Relaxed structures: Fd-3m Ca2Nb2O7(110) on Fm-3m SrF2(110)

1 cell of Ca2Nb2O7(110) on 3 of SrF2(110), with [1-10] along [1-1-2]; the film is strained by −4.0% and −4.0% in the plane and +3.7% along its normal. The learned potential PET-MAD placed the film on the substrate, for up to three pairs of terminations. DFT then relaxed up to 6 Å on each side of the interface, with the rest of the substrate held and the rest of the film rigid, and the same atoms of each slab alone.

The interface (20 Ca, 54 F, 20 Nb, 70 O and 27 Sr atoms), relaxed in r2SCAN+rVV10:
191
Lattice="4.0827 5.7739 0 -8.1655 5.7739 0 0 0 51.2" pbc="T T F"
F -6.123 4.419 6.508
F -2.04 4.419 6.508
F 2.042 4.419 6.508
F -6.123 7.128 6.516
F -2.04 7.128 6.516
F 2.042 7.128 6.516
Sr 0 0 6.643
Sr -4.083 5.774 6.643
Sr 0 5.774 6.643
Sr -2.042 2.887 8.467
Sr 2.04 2.887 8.467
Sr -2.042 8.661 8.467
F 0.001 1.447 8.555
F -4.082 4.326 8.554
F 0.001 4.326 8.554
F -4.082 7.221 8.555
F 0.001 7.221 8.555
F -4.082 10.1 8.554
Sr -0.001 0 10.592
F -2.041 1.446 10.558
F -2.041 4.326 10.556
F 2.042 4.326 10.556
Sr -4.083 5.774 10.592
Sr -0.001 5.774 10.592
F -6.124 7.22 10.558
F -2.041 7.22 10.558
F -2.041 10.1 10.556
F 0 1.444 12.613
Sr -2.041 2.887 12.613
Sr 2.041 2.887 12.613
F -4.083 4.33 12.613
F 0 4.33 12.613
F -4.083 7.217 12.613
F 0 7.217 12.613
Sr -2.041 8.661 12.613
F -4.083 10.104 12.613
Sr 0 0 14.655
F -2.041 1.444 14.655
F -6.124 4.33 14.655
F -2.041 4.33 14.655
F 2.041 4.33 14.655
Sr -4.083 5.774 14.655
Sr 0 5.774 14.655
F -6.124 7.217 14.655
F -2.041 7.217 14.655
F 0 1.444 16.696
Sr -2.041 2.887 16.696
Sr 2.041 2.887 16.696
F -4.083 4.33 16.696
F 0 4.33 16.696
F -4.083 7.217 16.696
F 0 7.217 16.696
Sr -2.041 8.661 16.696
F -4.083 10.104 16.696
Sr -0.004 0.006 18.715
F -6.104 4.328 18.734
F -2.026 4.324 18.747
F 2.007 4.329 18.746
Sr -4.069 5.782 18.733
F -2.039 7.208 18.715
F -2.06 1.459 18.76
Sr 0.002 5.756 18.757
F -6.085 7.219 18.758
F 0.015 1.443 20.695
F -4.049 4.308 20.744
Sr -2.027 8.656 20.723
F -4.109 10.088 20.678
Sr -2.024 2.886 20.812
F -0.019 7.194 20.785
Sr 2.03 2.901 20.862
F -0.049 4.364 20.908
F -3.996 7.192 20.865
F -2.231 10.044 22.609
F -1.784 1.498 22.75
F -6.205 7.141 22.746
Sr -4.067 11.518 22.718
F 2.107 4.421 22.795
Sr -4.397 5.625 22.752
Sr 0.304 5.953 22.893
F -2.031 5.377 23.175
F -0.092 8.403 23.284
O -4.62 4.741 25.023
O -2.268 8 25.039
Nb -0.586 8.662 25.244
Ca -2.265 5.522 25.494
O 0.005 6.547 25.498
O -2.59 3.112 25.749
O -0.246 4.11 26.532
O 2.445 6.568 26.843
Nb -1.411 2.682 27.137
Nb 0.747 5.69 27.087
O -5.7 7.94 27.139
Ca -5.351 5.569 27.22
Ca -3.345 8.438 27.177
O -0.83 8.835 27.2
O -3.147 6.166 27.312
O -3.243 10.559 27.365
O 1.626 4.587 28.483
O -0.129 6.53 28.482
O -0.079 2.209 28.583
O -2.479 3.198 28.575
Nb 1.793 2.662 28.735
Nb -0.36 8.505 29.041
Ca 3.843 5.551 29.068
Ca -2.403 5.638 29.3
O -4.569 4.541 29.559
O -6.153 6.649 29.565
O -2.091 8.04 29.571
O -4.607 8.851 29.559
Ca -1.241 2.679 30.945
O 0.342 8.011 30.913
O 1.16 3.139 30.953
O -1.314 4.879 31.036
Nb -5.422 5.631 31.018
O 2.836 6.266 30.986
O -3.742 6.592 31.029
Nb -3.439 8.503 31.027
O -2.939 10.349 30.989
Ca 0.779 5.54 31.063
O -4.604 4.581 32.496
O -6.205 6.619 32.493
O -2.144 8.071 32.493
O -4.596 8.906 32.503
Nb 1.687 2.729 32.694
Nb -0.274 8.443 32.695
Ca -2.332 5.595 32.921
Ca 3.767 5.615 32.918
O -0.075 2.314 33.388
O -2.578 3.128 33.378
O 1.518 4.556 33.379
O -0.075 6.645 33.384
Ca -5.408 5.6 34.695
Ca -3.372 8.491 34.697
Nb -1.342 2.739 34.805
O -0.923 4.606 34.849
Nb 0.743 5.589 34.806
O -3.323 6.296 34.827
O 2.353 6.62 34.843
O -5.832 8.056 34.795
O -0.905 8.91 34.796
O -3.411 10.687 34.828
O -0.102 2.297 36.312
O -2.554 3.133 36.322
O 1.52 4.581 36.315
O -0.081 6.619 36.312
Nb 1.768 2.669 36.513
Nb -0.354 8.503 36.513
Ca -2.358 5.615 36.737
Ca 3.792 5.595 36.739
O -4.607 4.556 37.198
O -6.199 6.645 37.203
O -2.116 8.088 37.207
O -4.619 8.902 37.197
Ca -1.331 2.717 38.515
Ca 0.716 5.6 38.513
O 1.136 3.137 38.614
O -1.369 4.913 38.647
Nb -5.381 5.589 38.625
O 2.801 6.296 38.646
O 0.292 8.056 38.613
Nb -3.384 8.513 38.624
O -3.771 6.62 38.662
O -2.964 10.38 38.667
O -6.19 6.616 40.04
O -4.588 8.897 40.049
O -4.534 4.549 40.087
O -2.093 8.025 40.085
Nb -0.297 8.467 40.344
Ca -2.422 5.657 40.414
Ca 3.79 5.592 40.503
Nb 1.677 2.737 40.569
O -0.166 2.244 40.99
O 1.552 4.654 40.998
O -2.545 3.211 41.106
O -0.16 6.575 41.098
O -5.805 8.043 42.247
O -0.987 8.969 42.307
O -3.333 10.631 42.267
Ca -5.458 5.725 42.389
O -3.245 6.24 42.37
Ca -3.505 8.498 42.386
Nb -1.414 2.678 42.488
Nb 0.724 5.685 42.48
O 2.427 6.556 42.74
O -0.228 4.101 43.044
O -2.575 3.109 43.924
O -0.073 6.648 43.913
Nb -0.621 8.709 44.089
Ca -2.452 5.679 44.237
O -4.598 4.69 44.623
O -2.24 8.029 44.626

The strained slab of Fd-3m Ca2Nb2O7(110) alone (20 Ca, 20 Nb and 70 O atoms), relaxed in r2SCAN+rVV10:
110
Lattice="4.0827 5.7739 0 -8.1655 5.7739 0 0 0 33.6" pbc="T T F"
O -4.498 4.608 6.921
O -2.125 7.967 6.92
Ca -2.342 5.603 7.359
Nb -0.505 8.632 7.435
O -2.477 3.053 7.664
O 0.017 6.578 7.662
O -0.149 4.049 8.589
O 2.463 6.535 8.947
Nb -1.372 2.658 9.143
Ca -5.381 5.612 9.133
Nb 0.76 5.664 9.142
Ca -3.368 8.47 9.132
O -3.141 6.172 9.229
O -5.707 7.98 9.177
O -0.887 8.903 9.25
O -3.223 10.559 9.426
O -2.493 3.209 10.524
O -0.134 6.542 10.522
O -0.085 2.206 10.641
O 1.612 4.603 10.642
Nb 1.784 2.678 10.786
Ca 3.857 5.553 11.12
Nb -0.326 8.497 11.13
Ca -2.408 5.652 11.274
O -4.544 4.538 11.598
O -6.138 6.655 11.602
O -2.075 8.042 11.602
O -4.597 8.843 11.594
O 0.375 8.009 12.936
Ca -1.22 2.682 13.002
O 1.163 3.122 12.989
O -1.323 4.889 13.026
Ca 0.796 5.513 13.002
Nb -5.411 5.638 13.049
O 2.843 6.273 13.032
O -2.925 10.35 13.022
O -3.728 6.592 13.056
Nb -3.429 8.504 13.053
O -4.591 4.58 14.531
O -6.192 6.617 14.528
O -2.131 8.07 14.528
O -4.583 8.905 14.538
Nb 1.7 2.728 14.729
Nb -0.261 8.442 14.73
Ca -2.319 5.594 14.956
Ca 3.779 5.614 14.953
O -0.062 2.313 15.423
O -2.565 3.127 15.413
O 1.53 4.555 15.414
O -0.062 6.644 15.419
Ca -5.395 5.599 16.73
Ca -3.359 8.49 16.732
Nb -1.329 2.738 16.84
Nb 0.756 5.588 16.841
O -5.819 8.055 16.83
O -0.892 8.909 16.831
O -0.91 4.605 16.884
O -3.31 6.295 16.862
O 2.366 6.619 16.878
O -3.398 10.686 16.863
O -0.089 2.296 18.347
O -0.068 6.617 18.347
O -2.541 3.131 18.357
O 1.533 4.58 18.35
Nb 1.781 2.668 18.548
Nb -0.341 8.502 18.548
Ca -2.345 5.614 18.772
Ca 3.805 5.594 18.774
O -4.594 4.555 19.233
O -6.186 6.644 19.238
O -2.103 8.087 19.242
O -4.606 8.901 19.232
Ca 0.729 5.599 20.548
Ca -1.318 2.716 20.55
O 1.149 3.135 20.649
O 0.305 8.055 20.648
O -1.356 4.912 20.681
Nb -5.368 5.588 20.66
O 2.814 6.295 20.681
O -3.758 6.619 20.697
Nb -3.371 8.512 20.659
O -2.952 10.379 20.702
O -4.521 4.548 22.122
O -6.177 6.615 22.075
O -2.08 8.024 22.12
O -4.575 8.896 22.084
Ca -2.409 5.656 22.449
Nb -0.284 8.466 22.379
Ca 3.803 5.591 22.538
Nb 1.69 2.736 22.604
O -0.153 2.243 23.025
O 1.565 4.653 23.033
O -2.532 3.209 23.141
O -0.147 6.574 23.133
O -5.793 8.042 24.282
O -0.974 8.968 24.342
O -3.32 10.63 24.302
Ca -5.445 5.724 24.424
O -3.232 6.239 24.405
Ca -3.492 8.497 24.421
Nb -1.402 2.676 24.523
Nb 0.737 5.684 24.515
O 2.439 6.555 24.775
O -0.215 4.1 25.079
O -0.06 6.647 25.948
O -2.562 3.108 25.959
Nb -0.608 8.708 26.124
Ca -2.439 5.678 26.272
O -4.585 4.689 26.657
O -2.227 8.028 26.661
